Relaxed structures: InAs0.4375P0.5625/In0.75Ga0.25As on InAs0.4375P0.5625(001)

Each layer is strained to the substrate's lattice, and an alloy is one quasirandom cell.

Bulk In0.75Ga0.25As, strained in its (001) plane (16 As, 4 Ga and 12 In atoms), relaxed in r2SCAN+rVV10:
32
Lattice="8.4471 0 0 0 8.4471 0 0 0 11.9718" pbc="T T T"
In 4.24 0.019 0.724
In 8.428 0.023 0.711
Ga 4.245 4.203 0.727
In 8.432 4.203 0.712
As 2.119 0.007 2.242
As 2.222 4.209 2.153
As 6.231 4.223 2.182
As 6.327 8.446 2.272
In 2.174 2.13 3.761
In 6.275 2.133 3.768
In 2.177 6.312 3.768
In 6.28 6.313 3.775
As 0.002 2.122 5.207
As 8.443 6.326 5.237
As 4.224 2.112 5.41
As 4.241 6.335 5.44
Ga 4.24 0.02 6.781
In 8.426 0.018 6.762
Ga 4.241 4.204 6.772
In 8.426 4.207 6.756
As 2.206 4.223 8.143
As 2.214 0.001 8.174
As 6.239 4.131 8.231
As 6.226 0.097 8.261
In 2.159 2.13 9.703
Ga 6.273 2.134 9.698
In 2.171 6.317 9.701
In 6.28 6.32 9.701
As 8.343 2.114 11.076
As 4.316 2.207 11.223
As 0.002 6.337 11.165
As 4.226 6.236 11.314

A superlattice of the two layers (33 As, 5 Ga, 43 In and 15 P atoms), relaxed in r2SCAN:
96
Lattice="8.4471 0 0 0 8.4471 0 0 0 35.8694" pbc="T T T"
In 0.01 4.228 0.849
In 4.213 4.239 0.836
In 4.256 8.428 0.782
In 8.413 8.441 0.757
P 2.118 4.234 2.309
P 6.33 4.235 2.273
As 2.108 8.436 2.283
P 6.338 8.433 2.255
In 6.304 2.108 3.696
In 6.336 6.336 3.735
In 2.149 2.147 3.776
In 2.111 6.301 3.811
P 4.254 2.115 5.221
As 8.422 2.115 5.243
P 4.249 6.331 5.22
P 8.42 6.329 5.223
In 4.274 4.225 6.677
In 8.395 4.275 6.733
In 4.269 8.445 6.667
In 8.401 8.393 6.722
As 2.127 4.24 8.198
P 6.318 4.24 8.204
As 2.128 8.43 8.19
P 6.318 8.43 8.197
In 6.333 2.113 9.628
In 2.11 2.106 9.718
In 6.291 6.334 9.677
In 2.16 6.34 9.766
As 4.251 2.116 11.217
As 8.417 2.107 11.225
P 4.254 6.332 11.214
As 8.421 6.343 11.223
In 4.24 4.273 12.719
In 4.278 8.399 12.702
In 8.391 0 12.788
In 8.434 4.227 12.767
P 2.128 4.243 14.172
P 6.321 4.239 14.203
As 2.147 8.434 14.231
P 6.298 8.433 14.262
In 6.267 2.14 15.66
In 2.183 2.183 15.673
In 2.13 6.27 15.722
In 6.317 6.308 15.706
As 0.001 2.121 17.123
P 8.444 6.323 17.132
P 4.227 2.231 17.207
P 4.228 6.22 17.197
In 4.217 8.443 18.527
Ga 4.232 4.234 18.552
In 8.445 4.264 18.631
In 0.01 8.404 18.606
As 2.245 4.244 20.031
As 6.207 4.235 20.029
As 2.147 8.425 20.116
As 6.305 8.437 20.091
In 2.183 2.132 21.595
In 6.268 2.127 21.592
In 6.262 6.321 21.621
In 2.197 6.313 21.664
As -0.001 2.121 23.034
As 8.431 6.328 23.083
As 4.228 2.111 23.251
As 4.255 6.337 23.317
Ga 4.242 0.028 24.633
In 8.421 0.023 24.601
Ga 4.244 4.198 24.623
In 8.422 4.203 24.596
As 2.213 0.002 26.015
As 2.205 4.22 25.988
As 6.226 0.1 26.107
As 6.238 4.128 26.08
In 2.164 2.126 27.546
Ga 6.269 2.133 27.542
In 2.178 6.319 27.544
In 6.275 6.322 27.545
As 8.342 2.11 28.898
As 0.003 6.341 28.995
As 4.317 2.2 29.076
As 4.227 6.242 29.173
In 8.419 0.029 30.505
Ga 4.245 4.198 30.55
In 8.432 4.197 30.492
In 4.246 0.022 30.573
As 2.198 4.191 31.949
As 6.254 4.214 31.981
As 2.09 0.023 32.052
As 6.354 0.005 32.108
In 2.119 6.305 33.533
In 2.126 2.135 33.592
In 6.323 2.15 33.6
In 6.331 6.293 33.581
As 0.001 2.147 35.129
As 0.012 6.297 35.107
As 4.213 6.316 35.11
As 4.223 2.127 35.156
